Relaxed structures: I41md TaP(001) on P63/mmc Re(0001)

3 cells of TaP(001) on 5 of Re(0001), with [1-10] along [1-100]; the film is strained by +1.6% and −2.3% in the plane and +0.6% along its normal. The learned potential PET-MAD placed the film on the substrate, for up to three pairs of terminations. DFT then relaxed up to 6 Å on each side of the interface, with the rest of the substrate held and the rest of the film rigid, and the same atoms of each slab alone.

The interface (15 P, 30 Re and 15 Ta atoms), relaxed in r2SCAN+rVV10:
60
Lattice="0 4.7649 0 -6.8775 -2.3824 0 0 0 40.32" pbc="T T F"
Re -4.127 -0.793 7.332
Re -5.502 1.589 7.332
Re -2.751 1.589 7.332
Re 0 1.589 7.332
Re -1.376 3.972 7.332
Re -5.502 -1.588 9.449
Re -4.127 0.795 9.449
Re -1.375 0.795 9.449
Re -2.751 3.177 9.449
Re 0 3.177 9.449
Re -4.127 -0.794 11.711
Re -5.502 1.588 11.711
Re -2.751 1.588 11.711
Re 0 1.588 11.711
Re -1.375 3.971 11.711
Re -5.494 -1.588 13.898
Re -6.872 0.786 13.875
Re -4.125 0.801 13.888
Re -1.368 0.789 13.867
Re -2.746 3.174 13.89
Re -4.134 -0.809 16.204
Re -0.02 1.541 16.158
Re -5.519 1.561 16.19
Re -2.745 1.553 16.187
Re -1.361 3.92 16.16
Re -5.492 -1.598 18.315
Re -2.753 3.162 18.301
Re -1.359 0.692 18.365
Re -4.125 0.852 18.38
Re -0.039 3.067 18.378
Ta -4.095 -0.516 20.677
Ta -6.399 2.019 20.687
Ta -1.819 2.027 20.683
P -6.393 -0.374 21.629
P -1.81 -0.37 21.642
P -4.109 1.892 21.632
Ta -5.25 -1.616 23.534
Ta -2.962 0.77 23.548
Ta -0.657 3.175 23.538
P -5.25 0.77 24.501
P -0.662 0.787 24.497
P -2.958 3.152 24.492
Ta -6.395 -0.416 26.391
Ta -1.81 -0.416 26.391
Ta -4.103 1.966 26.391
P -4.102 -0.416 27.349
P -6.395 1.966 27.349
P -1.81 1.966 27.349
Ta -5.249 0.774 29.224
Ta -0.664 0.774 29.224
Ta -2.957 3.157 29.224
P -5.248 -1.608 30.201
P -2.956 0.774 30.201
P -0.663 3.157 30.201
Ta -4.102 -0.416 32.136
Ta -6.394 1.966 32.136
Ta -1.809 1.966 32.136
P -6.397 -0.416 33.069
P -1.812 -0.416 33.069
P -4.104 1.966 33.069

The strained slab of I41md TaP(001) alone (15 P and 15 Ta atoms), relaxed in r2SCAN+rVV10:
30
Lattice="0 4.7649 0 -6.8775 -2.3824 0 0 0 25.6" pbc="T T F"
Ta -4.105 -0.477 6.595
Ta -6.397 1.906 6.595
Ta -1.812 1.906 6.595
P -6.397 -0.477 7.442
P -1.812 -0.477 7.442
P -4.105 1.906 7.442
Ta -5.251 -1.668 9.345
Ta -2.959 0.715 9.345
Ta -0.666 3.097 9.345
P -5.251 0.715 10.31
P -0.666 0.715 10.31
P -2.959 3.097 10.31
Ta -6.397 -0.477 12.194
Ta -1.812 -0.476 12.194
Ta -4.105 1.906 12.194
P -4.105 -0.476 13.152
P -6.397 1.906 13.152
P -1.812 1.906 13.152
Ta -5.252 0.714 15.027
Ta -0.667 0.714 15.027
Ta -2.959 3.096 15.027
P -5.251 -1.669 16.004
P -2.958 0.714 16.004
P -0.666 3.096 16.004
Ta -4.104 -0.476 17.938
Ta -6.397 1.906 17.938
Ta -1.812 1.906 17.938
P -6.399 -0.476 18.872
P -1.814 -0.476 18.872
P -4.107 1.906 18.872
